Relaxed structures from a DFT study of the aqueous cleavage of the Si-Si bond of Si(SiH3)(OH)2-SiH3 (a cluster model of silicon) by HF with HCl; 3 further explicit waters, its parts already together

They can include metastable forms and fragments. Learned potentials proposed many of the starting structures.

The reactants' complex (1 Cl, 1 F, 16 H, 5 O and 3 Si atoms, singlet), relaxed in B3LYP-D4 in a continuum of water:
26
pbc="F F F"
O 1.907 0.263 0.579
Si 0.957 -1.121 0.678
O -0.437 -0.71 -0.131
Si 0.299 -1.51 2.903
Si 2.066 -2.905 -0.394
F -0.723 3.169 0.394
Cl -0.289 0.413 -2.993
O 1.018 2.275 -0.926
O -2.185 1.178 0.435
O -3.153 1.147 -1.931
H 2.838 0.237 0.852
H -0.383 -0.49 -1.101
H -0.469 -0.343 3.411
H 1.502 -1.708 3.753
H -0.551 -2.727 2.984
H 3.377 -3.148 0.264
H 1.246 -4.141 -0.3
H 2.296 -2.579 -1.826
H -1.607 2.036 0.474
H 0.595 1.761 -1.673
H 0.187 2.729 -0.301
H 1.452 1.579 -0.354
H -1.531 0.416 0.348
H -2.661 1.205 -0.48
H -2.31 0.957 -2.41
H -3.441 2.016 -2.255

The products' complex (1 Cl, 1 F, 16 H, 5 O and 3 Si atoms, singlet), relaxed in B3LYP-D4 in a continuum of water:
26
pbc="F F F"
O -1.857 0.806 -0.581
Si -1.69 -0.803 -0.398
O -0.159 -1.18 -0.9
Si -2.225 -1.657 1.714
Si 2.058 -1.464 1.706
F -2.702 -1.443 -1.49
Cl -0.709 2.549 1.549
O 1.377 0.769 -1.875
O -0.654 2.015 -2.807
O 1.978 2.264 0.067
H -1.496 1.417 0.134
H 0.123 -2.105 -0.985
H -1.378 -1.008 2.742
H -1.987 -3.123 1.718
H -3.656 -1.382 1.993
H 1.099 -2.592 1.621
H 2.823 -1.364 0.44
H 3 -1.711 2.828
H 1.323 -0.203 1.949
H 1.665 1.357 -1.059
H 0.63 1.295 -2.352
H 0.91 -0.034 -1.505
H -1.268 1.656 -2.128
H -0.992 1.697 -3.659
H 1.148 2.359 0.608
H 2.64 1.885 0.668

An intermediate (1 Cl, 1 F, 16 H, 5 O and 3 Si atoms, singlet), relaxed in B3LYP-D4 in a continuum of water:
26
pbc="F F F"
O -0.104 1.43 -0.517
Si -0.785 0.408 0.691
O 0.225 -0.889 1.204
Si -3.113 0.431 1.165
Si -0.2 1.884 2.565
F -1.253 -0.657 -0.653
Cl 3.902 -0.255 -1.032
O 1.731 -2.203 -0.375
O 1.372 0.558 -2.398
O 0.248 -1.797 -2.479
H 0.301 2.25 -0.197
H 0.737 -0.731 2.011
H -3.474 1.289 2.33
H -3.904 0.928 0.001
H -3.61 -0.942 1.473
H -0.907 3.199 2.444
H -0.67 1.309 3.865
H 1.242 2.234 2.789
H 1.218 -2.23 -1.246
H -0.069 -2.367 -3.196
H 2.527 -1.595 -0.545
H 1.11 -1.698 0.288
H 2.27 0.355 -1.965
H 0.761 0.94 -1.65
H -0.529 -1.508 -1.943
H 0.973 -0.341 -2.63
